Relaxed structures from a DFT study of interstitial H in amorphous In-Ga-Zn oxide (In:Ga:Zn = 2:1:3)

They can include metastable forms and reference structures, such as a clean host or a free molecule. Learned potentials proposed many of the starting structures, and made any amorphous part.

A periodic cell (Ga12HIn24O90Zn36, charge +1), relaxed in r2SCAN:
163
Lattice="12.6884 0 0 0 12.6884 0 0 0 12.6884" pbc="T T T"
O 4.381 5.502 0.026
Ga 6.17 6.038 0.066
Zn 8.904 10.308 0.134
O 1.443 1.794 0.291
In 6.069 2.44 0.553
Ga 1.214 3.599 0.577
O 12.215 12.223 0.55
Zn 8.468 4.32 0.737
O 4.175 11.936 0.716
O 6.976 0.391 0.779
O 12.077 3.826 0.769
O 2.2 9.432 0.754
O 12.087 9.616 0.812
O 5.625 7.846 0.932
Zn 11.105 5.484 0.998
O 8.825 8.427 1.015
In 0.633 7.981 1.372
In 8.884 0.902 1.546
Zn 3.877 8.396 1.458
Ga 3.47 5.464 1.625
O 7.209 5.861 1.638
O 9.53 11.538 1.558
In 5.996 11.272 1.672
O 10.882 1.491 1.758
O 4.455 2.429 1.771
Ga 11.316 11.058 1.822
Zn 3.82 0.703 2.048
In 0.463 0.824 1.96
O 2.237 4.176 1.992
O 2.574 7.042 2.013
Zn 2.905 10.889 1.969
O 11.68 6.87 2.131
Zn 7.158 8.387 2.073
O 9.727 4.439 2.163
O 7.395 2.678 2.285
Zn 10.219 8.216 2.319
O 4.395 9.823 2.677
O 2.244 12.556 2.793
H 7.522 3.458 2.856
O 7.247 10.158 2.927
In 11.125 3.151 2.976
O 4.633 5.205 3.084
O 10.688 9.874 3.249
Ga 6.348 5.842 3.272
O 12.269 11.971 3.287
O 5.301 12.555 3.318
O 0.348 2.415 3.374
Zn 6.575 1.315 3.531
Zn 4.237 3.3 3.485
O 8.306 0.454 3.638
O 0.631 8.315 3.61
Zn 1.418 4.016 3.748
Zn 9.246 5.356 3.771
In 8.925 11.068 3.808
Zn 2.263 7.22 4.034
O 9.72 7.228 4.026
O 6.587 7.581 3.986
O 7.482 4.853 4.346
Zn 5.063 8.887 4.267
O 11.062 4.782 4.443
In 11.895 6.787 4.374
In 12.613 10.124 4.377
O 1.122 5.721 4.533
O 5.596 2.486 4.705
Zn 11.662 0.548 4.75
Zn 2.174 12.435 4.807
O 10.574 2.222 4.943
O 2.729 2.952 4.851
O 1.83 10.569 5.107
O 3.702 7.672 5.215
In 8.266 7.922 5.314
In 5.328 11.939 5.316
O 10.132 12.164 5.37
Zn 8.952 1.088 5.45
Zn 6.875 3.655 5.694
O 8.439 9.931 5.657
O 0.639 0.658 5.829
Ga 11.137 3.703 5.941
O 11.473 9.371 5.944
O 4.973 10.012 5.854
O 3.655 0.287 6.022
Ga 1.369 2.348 6.052
In 4.273 2.423 6.343
Zn 0.907 5.635 6.537
O 11.957 6.655 6.498
In 2.979 9.586 6.533
O 7.974 2.316 6.639
O 0.172 3.62 6.594
Zn 10.174 10.629 6.554
O 6.938 12.278 6.571
O 5.257 4.324 6.754
In 4.232 6.481 6.859
O 8.608 7.097 7.142
O 1.413 8.237 7.271
Zn 7.524 10.597 7.323
O 10.311 4.382 7.42
O 2.563 5.405 7.398
O 2.511 2.271 7.523
Ga 12.434 8.981 7.454
Zn 12.559 12.675 7.604
Zn 6.882 1.028 7.875
O 0.124 10.757 7.936
O 11.142 1.258 8.03
Zn 8.749 3.486 8.018
In 10.522 6.496 8.006
O 3.849 8.271 8.107
O 5.056 1.563 8.173
O 9.362 11.179 8.228
In 3.215 0.33 8.326
O 3.189 10.916 8.318
O 5.723 6.358 8.368
Zn 2.362 3.947 8.648
Ga 5.628 4.547 8.59
Zn 9.625 0.401 8.714
O 6.884 9.384 8.7
O 11.43 8.262 8.827
In 7.42 7.361 8.9
Ga 2.224 7.81 8.909
O 1.172 0.15 9.092
O 7.183 3.821 9.104
In 11.736 2.972 9.156
In 4.891 9.917 9.182
O 7.97 0.879 9.51
Ga 1.07 10.984 9.57
O 4.187 4.082 9.689
O 9.175 6.586 9.747
O 1.005 3.168 9.753
O 9.742 3.28 9.828
O 11.86 5.25 9.776
Zn 9.603 10.428 9.909
Zn 4.772 2.224 10.05
O 2.107 6.343 9.977
O 1.39 9.073 10.043
O 5.374 11.684 10.266
O 3.309 1.063 10.453
Zn 10.085 5.02 10.563
O 12.123 10.859 10.697
In 7.926 2.738 10.77
In 11.941 8.738 10.824
In 1.272 1.395 10.869
Ga 0.567 5.764 10.886
O 4.372 8.878 10.919
O 11.791 1.494 11.04
Zn 3.398 5.266 11.068
O 9.862 9.121 11.242
O 6.125 1.691 11.296
O 6.89 7.154 11.339
O 2.071 11.349 11.263
O 9.23 11.803 11.341
In 7.093 12.341 11.267
Zn 2.714 9.445 11.533
Zn 3.902 12.176 11.493
Zn 11.11 12.406 11.502
In 8.908 7.389 11.842
Zn 5.963 8.887 11.947
O 1.694 4.778 11.975
O 12.649 7.164 12.008
O 6.868 4.203 12.261
O 9.715 5.563 12.347
O 6.928 10.464 12.504
Zn 0.641 10.84 12.492
O 9.024 2.392 12.578
Zn 11.005 2.387 12.588

A periodic cell (Ga12HIn24O90Zn36, charge +1), relaxed in HSE06:
163
Lattice="12.6884 0 0 0 12.6884 0 0 0 12.6884" pbc="T T T"
O 4.388 5.507 0.026
Ga 6.174 6.04 0.062
Zn 8.896 10.309 0.157
O 1.453 1.79 0.312
In 6.087 2.445 0.55
Ga 1.223 3.594 0.586
O 12.233 12.224 0.584
Zn 8.482 4.332 0.706
O 4.195 11.916 0.727
O 6.984 0.39 0.781
O 12.092 3.828 0.784
O 2.188 9.425 0.75
O 5.623 7.843 0.916
O 12.083 9.623 0.883
Zn 11.096 5.481 0.978
O 8.842 8.422 0.992
In 0.632 7.985 1.376
Zn 3.876 8.385 1.451
In 8.876 0.909 1.551
Ga 3.473 5.464 1.618
O 7.214 5.875 1.627
O 9.546 11.558 1.555
In 6.009 11.267 1.676
O 10.863 1.491 1.778
O 4.5 2.397 1.787
Ga 11.321 11.076 1.858
In 0.484 0.816 1.978
O 2.263 4.16 1.992
O 2.569 7.035 2.007
Zn 7.165 8.381 2.044
Zn 2.927 10.876 1.973
Zn 3.84 0.678 2.056
O 9.733 4.431 2.142
O 11.685 6.87 2.111
O 7.405 2.67 2.276
Zn 10.242 8.243 2.305
O 4.4 9.797 2.672
H 7.547 3.448 2.839
O 2.251 12.543 2.797
O 7.281 10.158 2.89
In 11.125 3.15 2.977
O 4.644 5.207 3.066
Ga 6.357 5.838 3.257
O 10.669 9.897 3.274
O 12.283 11.968 3.313
O 5.314 12.523 3.335
O 0.341 2.409 3.357
Zn 6.551 1.316 3.513
Zn 4.238 3.308 3.479
O 8.294 0.461 3.631
O 0.62 8.313 3.608
Zn 1.423 4.006 3.741
Zn 9.248 5.359 3.748
In 8.916 11.093 3.803
Zn 2.259 7.212 4.034
O 9.721 7.232 4.005
O 6.588 7.579 3.963
O 7.483 4.843 4.324
In 11.901 6.767 4.337
Zn 5.043 8.857 4.268
O 11.07 4.782 4.406
In 12.61 10.111 4.383
O 1.12 5.715 4.519
O 5.58 2.48 4.706
Zn 11.658 0.563 4.758
Zn 2.152 12.422 4.82
O 10.58 2.25 4.948
O 2.717 2.951 4.859
O 1.808 10.559 5.14
O 3.698 7.639 5.229
In 8.262 7.967 5.247
In 5.303 11.932 5.333
Zn 8.956 1.125 5.423
O 10.118 12.192 5.366
O 8.428 9.957 5.631
Zn 6.855 3.657 5.681
O 0.629 0.671 5.845
O 4.948 10.005 5.825
Ga 11.121 3.746 5.94
O 3.645 0.292 6.014
O 11.484 9.415 5.968
Ga 1.356 2.359 6.06
In 4.259 2.412 6.336
O 11.948 6.672 6.449
Zn 0.892 5.627 6.521
In 2.987 9.587 6.545
Zn 10.157 10.654 6.537
O 7.961 2.315 6.631
O 0.159 3.64 6.563
O 6.883 12.262 6.599
O 5.234 4.306 6.757
In 4.203 6.474 6.882
O 8.566 7.196 7.092
O 10.183 4.504 7.298
O 1.417 8.261 7.282
Zn 7.522 10.593 7.318
O 2.533 5.421 7.434
O 2.505 2.264 7.517
Ga 12.447 9.011 7.463
Zn 12.582 0.009 7.631
Zn 6.872 1.034 7.875
In 10.451 6.561 7.886
Zn 8.752 3.489 8.004
O 0.1 10.772 7.99
O 11.161 1.263 8.104
O 3.845 8.265 8.118
O 5.039 1.563 8.167
O 9.353 11.172 8.229
In 3.22 0.331 8.331
O 5.73 6.339 8.34
O 3.263 10.934 8.278
Ga 5.627 4.531 8.583
Zn 9.62 0.387 8.714
Zn 2.362 3.925 8.655
O 6.868 9.381 8.697
O 11.451 8.221 8.8
In 7.399 7.372 8.859
Ga 2.219 7.812 8.913
O 1.196 0.136 9.123
O 7.175 3.802 9.102
In 4.896 9.929 9.187
In 11.76 2.891 9.326
O 7.971 0.883 9.513
Ga 1.029 10.991 9.621
O 4.194 4.075 9.692
O 9.162 6.612 9.679
O 1.051 3.098 9.787
O 9.743 3.297 9.796
O 11.907 5.152 9.846
Zn 9.568 10.426 9.918
O 2.109 6.369 10.009
O 1.383 9.084 10.037
Zn 4.784 2.212 10.054
O 5.405 11.671 10.289
O 3.336 1.036 10.462
Zn 10.087 5.069 10.49
O 12.118 10.832 10.748
In 7.94 2.736 10.757
In 11.931 8.713 10.783
In 1.321 1.354 10.913
Ga 0.581 5.767 10.917
O 4.373 8.915 10.921
O 11.817 1.473 11.096
Zn 3.404 5.261 11.069
O 9.872 9.095 11.214
O 6.146 1.699 11.305
O 6.898 7.151 11.339
O 2.06 11.35 11.287
O 9.225 11.795 11.342
In 7.1 12.35 11.284
Zn 2.698 9.434 11.527
Zn 3.92 12.145 11.498
Zn 11.109 12.383 11.553
In 8.903 7.391 11.821
Zn 5.967 8.888 11.942
O 1.708 4.781 11.998
O 12.658 7.191 12
O 6.869 4.201 12.265
O 9.721 5.577 12.303
O 6.93 10.467 12.512
Zn 0.632 10.813 12.529
O 9.028 2.386 12.56
Zn 11.009 2.387 12.63

A periodic cell (Ga12HIn24O90Zn36, charge +1), relaxed in r2SCAN:
163
Lattice="12.6884 0 0 0 12.6884 0 0 0 12.6884" pbc="T T T"
O 4.384 5.712 0.043
Ga 6.237 5.835 0.009
Zn 8.971 10.238 0.109
O 1.602 1.775 0.359
O 7.058 0.231 0.577
In 6.106 2.236 0.572
Ga 1.231 3.605 0.587
O 4.185 12.026 0.638
O 12.286 12.217 0.554
O 12.098 3.825 0.716
O 2.17 9.508 0.755
O 12.081 9.599 0.774
Zn 8.485 3.978 0.88
Zn 11.083 5.471 0.999
O 8.831 8.412 1.031
O 5.449 9.092 1.179
Zn 3.326 1.006 1.389
In 0.608 7.982 1.388
O 9.593 11.551 1.382
In 8.872 0.884 1.532
In 6.078 11.264 1.524
O 4.395 2.517 1.623
Ga 3.492 5.486 1.649
Zn 3.747 8.522 1.619
O 6.847 6.359 1.688
O 10.89 1.512 1.757
Ga 11.33 11.04 1.788
Zn 2.933 11.07 1.839
In 0.362 0.853 2.003
O 2.221 4.232 1.993
O 2.585 7.072 2.038
O 7.484 2.545 2.11
O 11.676 6.848 2.147
Zn 7.125 8.394 2.074
O 9.732 4.475 2.194
Zn 10.207 8.199 2.337
O 2.231 12.682 2.708
O 7.28 10.185 2.888
In 11.07 3.135 3.04
O 4.59 5.169 3.138
O 3.69 9.813 3.244
O 10.674 9.889 3.221
O 5.442 12.482 3.233
O 12.253 11.963 3.298
Zn 6.629 1.342 3.424
O 0.324 2.471 3.372
Zn 4.252 3.205 3.416
Ga 6.249 5.91 3.376
O 8.367 0.417 3.63
O 0.61 8.319 3.624
Zn 1.433 4.029 3.76
Zn 9.198 5.335 3.803
In 8.913 11.045 3.832
H 2.944 9.964 3.898
O 9.717 7.219 4.03
Zn 2.232 7.218 4.072
O 6.504 7.651 4.106
In 11.861 6.777 4.406
In 12.594 10.132 4.38
O 11.005 4.772 4.498
O 7.446 5.112 4.515
O 1.09 5.724 4.544
Zn 5.067 8.871 4.478
O 5.624 2.475 4.649
Zn 2.217 12.486 4.722
Zn 11.65 0.504 4.816
O 2.736 2.92 4.817
O 10.581 2.184 4.986
O 1.881 10.57 5.03
In 5.376 11.95 5.213
O 3.656 7.665 5.267
In 8.258 7.85 5.342
O 10.135 12.118 5.394
Zn 8.923 1.033 5.468
Zn 6.889 3.665 5.614
O 8.429 9.869 5.644
O 0.663 0.628 5.824
O 11.493 9.348 5.946
O 3.689 0.277 5.977
Ga 1.388 2.322 6.038
Ga 11.145 3.672 5.971
O 4.941 10.085 5.969
In 4.297 2.421 6.295
Zn 0.901 5.614 6.546
O 11.957 6.638 6.541
O 6.995 12.295 6.477
O 7.972 2.357 6.594
O 0.196 3.597 6.574
In 2.928 9.627 6.599
Zn 10.157 10.572 6.55
O 5.259 4.322 6.739
In 4.234 6.465 6.869
O 8.695 7.034 7.155
O 1.401 8.234 7.287
Zn 7.517 10.609 7.281
O 2.559 5.409 7.402
O 2.542 2.276 7.5
O 10.385 4.306 7.502
Ga 12.422 8.974 7.485
Zn 12.55 12.657 7.642
Zn 6.896 1.027 7.79
O 0.184 10.741 7.926
Zn 8.763 3.434 8.023
O 11.112 1.17 8.126
O 5.073 1.572 8.134
In 10.579 6.45 8.097
O 3.843 8.262 8.105
O 9.33 11.085 8.199
In 3.246 0.336 8.288
O 5.742 6.362 8.359
O 3.132 10.911 8.37
Zn 2.384 3.947 8.639
Ga 5.655 4.543 8.565
O 6.889 9.35 8.634
In 7.462 7.352 8.83
Ga 2.229 7.78 8.914
O 11.403 8.294 8.872
Zn 9.68 0.238 8.999
O 1.216 0.155 9.079
In 11.722 2.943 9.137
O 7.223 3.884 9.127
In 4.909 9.88 9.146
O 7.927 0.932 9.428
Ga 1.183 10.966 9.545
O 0.995 3.196 9.718
O 4.216 4.107 9.69
O 11.837 5.294 9.81
O 9.139 6.587 9.808
Zn 9.603 10.252 9.831
O 9.759 3.272 9.856
Zn 4.804 2.241 10.011
O 2.114 6.311 9.972
O 1.429 9.036 10.058
O 5.404 11.693 10.126
O 3.345 1.089 10.442
Zn 10.076 4.995 10.63
In 7.935 2.718 10.748
O 12.255 10.841 10.716
In 1.327 1.429 10.832
Ga 0.584 5.741 10.9
In 11.992 8.747 10.878
O 4.404 8.855 10.889
O 9.419 11.956 10.921
O 11.901 1.501 11.072
Zn 3.433 5.296 11.076
In 7.186 12.315 11.093
O 2.167 11.327 11.236
O 6.136 1.701 11.261
O 9.89 9.108 11.283
Zn 3.974 12.134 11.372
O 6.835 7.165 11.532
Zn 2.762 9.411 11.544
Zn 11.232 12.379 11.474
O 1.739 4.728 11.948
In 8.897 7.36 11.885
O 0.005 7.144 12.037
Zn 5.966 8.935 11.959
O 7.142 10.457 12.188
O 6.917 4.145 12.377
O 9.648 5.508 12.4
O 9.088 2.318 12.498
Zn 0.719 10.847 12.49
Zn 11.038 2.379 12.567

A periodic cell (Ga12HIn24O90Zn36, charge +1), relaxed in HSE06:
163
Lattice="12.6884 0 0 0 12.6884 0 0 0 12.6884" pbc="T T T"
O 4.386 5.706 0.048
Ga 6.237 5.832 0.024
Zn 8.964 10.211 0.15
O 1.603 1.784 0.355
O 7.059 0.221 0.574
In 6.119 2.235 0.57
Ga 1.228 3.611 0.581
O 4.194 12.022 0.649
O 12.308 12.223 0.571
O 12.102 3.83 0.715
O 2.166 9.506 0.755
O 12.087 9.607 0.835
Zn 8.492 3.96 0.871
Zn 11.069 5.469 0.992
O 8.846 8.385 1.022
O 5.449 9.114 1.185
O 9.626 11.572 1.342
Zn 3.318 1.006 1.378
In 0.61 7.988 1.391
In 8.871 0.876 1.526
In 6.088 11.264 1.529
O 4.428 2.481 1.642
Zn 3.742 8.534 1.614
Ga 3.496 5.491 1.652
O 6.829 6.366 1.7
O 10.881 1.511 1.766
Ga 11.337 11.058 1.808
Zn 2.953 11.073 1.856
In 0.367 0.854 2.007
O 2.236 4.227 1.975
O 2.587 7.073 2.033
O 7.491 2.516 2.1
O 11.688 6.847 2.133
Zn 7.13 8.392 2.058
O 9.735 4.463 2.186
Zn 10.233 8.22 2.329
O 2.225 12.684 2.705
O 7.344 10.193 2.829
In 11.066 3.13 3.04
O 4.595 5.17 3.134
O 10.658 9.914 3.236
O 0.317 2.472 3.346
O 3.671 9.795 3.254
O 12.265 11.959 3.313
O 5.466 12.435 3.26
Zn 6.621 1.319 3.417
Zn 4.268 3.208 3.418
Ga 6.248 5.92 3.385
O 8.377 0.415 3.622
O 0.594 8.311 3.626
Zn 1.446 4.016 3.742
Zn 9.195 5.336 3.79
In 8.911 11.06 3.846
H 2.931 9.949 3.905
O 9.727 7.219 4.015
Zn 2.227 7.214 4.068
O 6.515 7.658 4.113
In 11.868 6.75 4.379
In 12.589 10.118 4.377
O 11 4.766 4.481
O 7.442 5.094 4.497
O 1.09 5.713 4.522
Zn 5.045 8.839 4.5
O 5.618 2.452 4.656
Zn 2.196 12.474 4.727
Zn 11.649 0.508 4.816
O 2.733 2.912 4.818
O 10.592 2.2 4.984
O 1.869 10.557 5.04
In 5.351 11.943 5.236
O 3.66 7.62 5.272
In 8.282 7.879 5.306
Zn 8.938 1.065 5.448
O 10.127 12.138 5.399
Zn 6.868 3.661 5.61
O 8.424 9.883 5.632
O 0.655 0.636 5.834
O 3.673 0.275 5.976
Ga 1.389 2.323 6.037
Ga 11.146 3.69 5.971
O 11.506 9.393 5.966
O 4.91 10.079 5.955
In 4.288 2.404 6.292
O 0.201 3.607 6.535
Zn 0.898 5.6 6.521
O 11.956 6.638 6.504
O 6.946 12.279 6.503
O 7.97 2.357 6.591
In 2.925 9.645 6.617
Zn 10.147 10.595 6.552
O 5.238 4.297 6.744
In 4.211 6.464 6.893
O 8.706 7.072 7.116
O 1.406 8.261 7.289
Zn 7.518 10.607 7.287
O 2.54 5.425 7.425
O 2.541 2.268 7.495
O 10.359 4.341 7.476
Ga 12.433 9.004 7.492
Zn 12.567 12.679 7.662
Zn 6.888 1.03 7.791
Zn 8.765 3.436 8.02
O 0.177 10.757 7.966
O 5.056 1.563 8.132
In 10.577 6.463 8.051
O 3.839 8.264 8.112
O 11.116 1.175 8.161
O 9.317 11.072 8.21
In 3.243 0.34 8.298
O 5.76 6.346 8.32
O 3.166 10.926 8.361
Zn 2.383 3.934 8.635
Ga 5.652 4.532 8.558
O 6.862 9.334 8.617
In 7.463 7.358 8.767
Ga 2.224 7.79 8.913
O 11.43 8.267 8.854
Zn 9.668 0.231 9.006
O 1.229 0.152 9.102
O 7.212 3.866 9.126
In 11.713 2.907 9.211
In 4.907 9.886 9.156
O 7.915 0.933 9.436
Ga 1.165 10.973 9.579
O 0.991 3.165 9.707
O 4.218 4.107 9.69
O 11.848 5.29 9.816
O 9.121 6.611 9.767
O 9.754 3.287 9.854
Zn 9.588 10.274 9.865
Zn 4.807 2.234 10.015
O 2.116 6.338 9.989
O 1.424 9.046 10.051
O 5.419 11.682 10.149
O 3.345 1.085 10.448
Zn 10.072 5.032 10.594
In 7.938 2.712 10.742
O 12.252 10.821 10.749
In 1.338 1.431 10.841
In 11.988 8.734 10.847
Ga 0.585 5.761 10.901
O 4.406 8.877 10.893
O 9.429 11.985 10.907
O 11.914 1.499 11.093
Zn 3.428 5.298 11.078
In 7.191 12.315 11.103
O 2.163 11.32 11.246
O 6.145 1.712 11.271
O 9.905 9.089 11.279
Zn 3.973 12.125 11.377
Zn 2.751 9.404 11.538
Zn 11.235 12.371 11.509
O 6.834 7.165 11.563
O 1.726 4.722 11.931
In 8.886 7.363 11.864
O 0.021 7.175 12.027
Zn 5.968 8.94 11.964
O 7.168 10.451 12.165
O 6.916 4.146 12.395
O 9.653 5.528 12.374
O 9.086 2.309 12.486
Zn 0.714 10.827 12.512
Zn 11.038 2.38 12.587

A periodic cell (Ga12HIn24O90Zn36, charge -1), relaxed in r2SCAN:
163
Lattice="12.6884 0 0 0 12.6884 0 0 0 12.6884" pbc="T T T"
O 4.347 5.492 0.014
Ga 6.162 5.966 0.046
Zn 8.879 10.305 0.119
O 1.405 1.806 0.267
In 6.046 2.349 0.55
O 12.196 12.227 0.53
Ga 1.173 3.606 0.579
O 6.971 0.272 0.654
O 2.151 9.434 0.732
O 4.132 11.976 0.686
O 12.04 3.832 0.754
O 12.06 9.637 0.799
O 5.573 7.813 0.911
Zn 8.314 4.155 0.951
O 8.798 8.431 1.041
Zn 11.021 5.457 1.062
In 0.556 7.986 1.385
Zn 3.846 8.409 1.445
In 8.815 0.932 1.546
O 9.498 11.558 1.517
Ga 3.442 5.486 1.617
O 7.167 5.783 1.633
In 5.96 11.3 1.616
O 4.376 2.461 1.714
O 10.862 1.485 1.772
Ga 11.269 11.066 1.799
In 0.415 0.839 1.945
Zn 2.863 10.914 1.904
O 2.186 4.218 1.98
O 2.528 7.06 1.994
Zn 7.097 8.444 2.025
Zn 3.789 0.727 2.052
O 7.437 2.597 2.107
O 9.715 4.423 2.23
O 11.597 6.876 2.164
Zn 10.105 8.189 2.431
O 4.358 9.875 2.625
O 2.207 12.567 2.772
O 7.194 10.223 2.885
In 11.088 3.118 3.025
O 4.592 5.219 3.083
O 10.639 9.892 3.243
Ga 6.31 5.859 3.252
O 12.228 11.979 3.277
O 5.325 12.668 3.263
O 0.344 2.441 3.359
Zn 4.239 3.304 3.446
Zn 6.628 1.471 3.469
O 0.554 8.327 3.602
O 8.284 0.432 3.673
Zn 1.401 4.047 3.749
Zn 9.192 5.34 3.803
O 6.492 7.659 3.772
In 8.861 11.034 3.826
Zn 2.202 7.263 4.018
O 9.623 7.23 4.131
Zn 5.003 8.909 4.236
In 11.808 6.804 4.441
In 12.563 10.137 4.369
O 11.013 4.772 4.489
O 1.071 5.756 4.513
O 7.437 5.194 4.583
O 5.62 2.576 4.692
Zn 11.624 0.489 4.785
O 2.741 2.975 4.822
Zn 2.164 12.438 4.786
O 10.593 2.185 4.99
O 1.772 10.593 5.102
O 3.591 7.791 5.181
In 5.346 11.999 5.236
In 7.965 7.7 5.404
O 10.097 12.092 5.403
Zn 8.93 1.053 5.46
O 8.356 9.775 5.631
Zn 6.895 3.737 5.694
O 0.632 0.66 5.824
O 4.938 10.091 5.796
O 11.472 9.31 5.933
O 3.656 0.326 5.971
Ga 1.391 2.342 6.016
Ga 11.177 3.69 5.964
H 6.121 7.255 6.226
In 4.299 2.47 6.332
O 0.236 3.652 6.533
Zn 1.006 5.709 6.514
In 2.957 9.58 6.483
Zn 10.069 10.471 6.508
O 6.943 12.257 6.54
O 7.963 2.333 6.611
O 11.964 6.588 6.554
O 5.301 4.329 6.822
In 4.465 6.595 6.82
O 8.651 7.008 7.23
O 1.39 8.223 7.241
Zn 7.447 10.516 7.256
O 2.686 5.546 7.377
O 2.53 2.309 7.493
O 10.387 4.274 7.502
Ga 12.425 8.979 7.465
Zn 12.535 12.657 7.605
Zn 6.882 1.014 7.847
O 0.129 10.748 7.921
O 11.104 1.206 8.04
Zn 8.741 3.45 8.033
O 5.049 1.53 8.144
In 10.545 6.451 8.087
O 3.849 8.31 8.072
O 9.314 11.089 8.194
In 3.199 0.341 8.28
O 3.136 10.924 8.31
Zn 2.352 4.027 8.58
Zn 9.601 0.294 8.707
Ga 5.594 4.534 8.665
O 5.606 6.339 8.709
O 6.876 9.343 8.711
Ga 2.244 7.741 8.841
O 11.402 8.28 8.832
In 7.401 7.285 8.934
O 1.167 0.152 9.067
In 11.678 2.966 9.132
O 7.16 3.768 9.101
In 4.868 9.9 9.171
O 7.957 0.857 9.479
Ga 1.134 10.962 9.527
O 0.968 3.186 9.655
O 4.123 4.012 9.699
O 11.813 5.28 9.817
O 9.178 6.556 9.817
O 9.716 3.271 9.853
Zn 9.479 10.304 9.866
Zn 4.762 2.182 10.03
O 2.082 6.304 9.951
O 1.397 9.024 9.986
O 5.353 11.674 10.223
O 3.278 1.052 10.429
Zn 10.058 4.979 10.656
O 12.174 10.857 10.688
In 1.253 1.442 10.822
In 7.9 2.735 10.793
In 11.935 8.759 10.818
Ga 0.543 5.78 10.894
O 4.347 8.86 10.903
O 11.787 1.488 11.019
Zn 3.378 5.23 11.058
O 2.095 11.299 11.23
In 7.092 12.304 11.218
O 6.103 1.655 11.269
O 9.846 9.087 11.254
O 9.231 11.753 11.252
O 6.899 7.115 11.373
Zn 11.1 12.381 11.448
Zn 2.672 9.379 11.51
Zn 3.885 12.163 11.456
O 1.658 4.749 11.945
In 8.909 7.346 11.9
Zn 5.942 8.82 11.922
O 12.655 7.193 12.011
O 6.833 4.157 12.238
O 9.636 5.499 12.425
O 6.912 10.399 12.447
O 9.046 2.326 12.527
Zn 0.638 10.855 12.472
Zn 10.994 2.373 12.585

A periodic cell (Ga12HIn24O90Zn36, charge -1), relaxed in HSE06:
163
Lattice="12.6884 0 0 0 12.6884 0 0 0 12.6884" pbc="T T T"
O 4.347 5.501 0.015
Ga 6.164 5.961 0.053
Zn 8.868 10.304 0.14
O 1.392 1.815 0.26
In 6.056 2.347 0.551
Ga 1.169 3.613 0.571
O 12.21 12.228 0.552
O 6.975 0.267 0.656
O 12.042 3.839 0.75
O 2.145 9.43 0.73
O 4.15 11.965 0.692
O 5.572 7.808 0.917
O 12.063 9.643 0.859
Zn 8.312 4.152 0.954
O 8.807 8.425 1.034
Zn 11.011 5.456 1.052
In 0.557 7.991 1.389
Zn 3.845 8.404 1.448
In 8.814 0.933 1.543
O 9.514 11.572 1.509
Ga 3.447 5.489 1.616
O 7.16 5.779 1.638
In 5.971 11.297 1.617
O 4.408 2.438 1.732
O 10.852 1.486 1.779
Ga 11.274 11.082 1.826
In 0.428 0.84 1.944
Zn 2.884 10.906 1.904
O 2.197 4.217 1.961
O 2.525 7.059 1.991
Zn 7.101 8.442 2.018
Zn 3.809 0.706 2.063
O 7.441 2.58 2.099
O 9.723 4.415 2.222
O 11.608 6.874 2.151
Zn 10.13 8.209 2.418
O 4.367 9.861 2.624
O 2.207 12.561 2.765
O 7.221 10.228 2.858
In 11.087 3.112 3.023
O 4.597 5.223 3.078
O 0.338 2.441 3.331
Ga 6.314 5.861 3.257
O 10.623 9.912 3.262
O 12.243 11.974 3.291
O 5.335 12.641 3.278
Zn 6.62 1.459 3.457
Zn 4.255 3.311 3.45
O 0.536 8.322 3.604
O 8.286 0.433 3.667
Zn 1.415 4.035 3.732
Zn 9.193 5.339 3.792
O 6.512 7.657 3.782
In 8.855 11.048 3.826
Zn 2.193 7.263 4.016
O 9.638 7.227 4.112
Zn 4.998 8.893 4.241
In 11.815 6.776 4.415
In 12.558 10.124 4.372
O 11.01 4.763 4.477
O 1.071 5.747 4.492
O 7.439 5.17 4.566
O 5.615 2.557 4.698
Zn 11.623 0.492 4.782
O 2.74 2.967 4.821
Zn 2.145 12.424 4.786
O 10.604 2.197 4.987
O 1.751 10.585 5.126
O 3.576 7.792 5.189
In 5.325 11.999 5.252
Zn 8.939 1.078 5.441
In 7.998 7.722 5.373
O 10.087 12.108 5.399
O 8.353 9.785 5.62
Zn 6.877 3.733 5.694
O 0.624 0.669 5.831
O 4.925 10.092 5.775
O 3.644 0.331 5.959
Ga 1.398 2.34 6.016
Ga 11.183 3.702 5.964
O 11.483 9.351 5.956
H 6.099 7.208 6.206
In 4.294 2.453 6.33
O 0.247 3.658 6.495
Zn 1.005 5.695 6.491
O 11.957 6.579 6.522
In 2.967 9.583 6.485
Zn 10.06 10.494 6.503
O 7.966 2.334 6.612
O 6.904 12.252 6.556
O 5.288 4.299 6.829
In 4.45 6.604 6.831
O 8.655 7.031 7.193
O 1.391 8.248 7.249
Zn 7.444 10.519 7.251
O 2.679 5.551 7.38
O 2.532 2.297 7.489
O 10.386 4.282 7.497
Ga 12.437 9.011 7.475
Zn 12.552 12.682 7.622
Zn 6.874 1.018 7.851
Zn 8.745 3.442 8.039
In 10.543 6.463 8.049
O 0.109 10.768 7.967
O 11.103 1.21 8.077
O 5.034 1.52 8.144
O 3.847 8.31 8.079
O 9.306 11.084 8.201
In 3.201 0.336 8.289
O 3.206 10.938 8.271
Zn 2.358 4.014 8.574
Zn 9.592 0.283 8.718
Ga 5.594 4.525 8.661
O 5.628 6.327 8.692
O 6.859 9.331 8.693
Ga 2.239 7.757 8.841
O 11.42 8.262 8.817
In 7.402 7.29 8.881
O 1.182 0.146 9.088
O 7.154 3.754 9.107
In 11.66 2.952 9.175
In 4.873 9.908 9.175
O 7.953 0.864 9.487
O 0.953 3.166 9.634
Ga 1.084 10.974 9.577
O 4.126 4.012 9.7
O 11.821 5.287 9.825
O 9.164 6.58 9.775
O 9.71 3.29 9.863
Zn 9.47 10.311 9.883
Zn 4.761 2.174 10.034
O 2.083 6.329 9.96
O 1.387 9.039 9.982
O 5.369 11.667 10.245
O 3.272 1.05 10.434
Zn 10.052 5.02 10.628
O 12.158 10.836 10.728
In 1.256 1.455 10.822
In 7.898 2.735 10.797
In 11.926 8.74 10.794
Ga 0.547 5.797 10.893
O 4.35 8.89 10.904
O 11.792 1.481 11.035
Zn 3.376 5.234 11.057
O 9.855 9.068 11.244
O 2.083 11.295 11.243
In 7.09 12.308 11.233
O 6.107 1.66 11.28
O 9.223 11.754 11.252
O 6.9 7.106 11.39
Zn 2.663 9.376 11.502
Zn 3.881 12.156 11.457
Zn 11.098 12.376 11.489
O 1.649 4.741 11.925
In 8.894 7.355 11.889
Zn 5.94 8.81 11.927
O 12.672 7.218 12.003
O 6.832 4.149 12.249
O 9.639 5.526 12.404
O 9.042 2.316 12.52
O 6.91 10.396 12.454
Zn 0.631 10.833 12.501
Zn 10.992 2.378 12.597
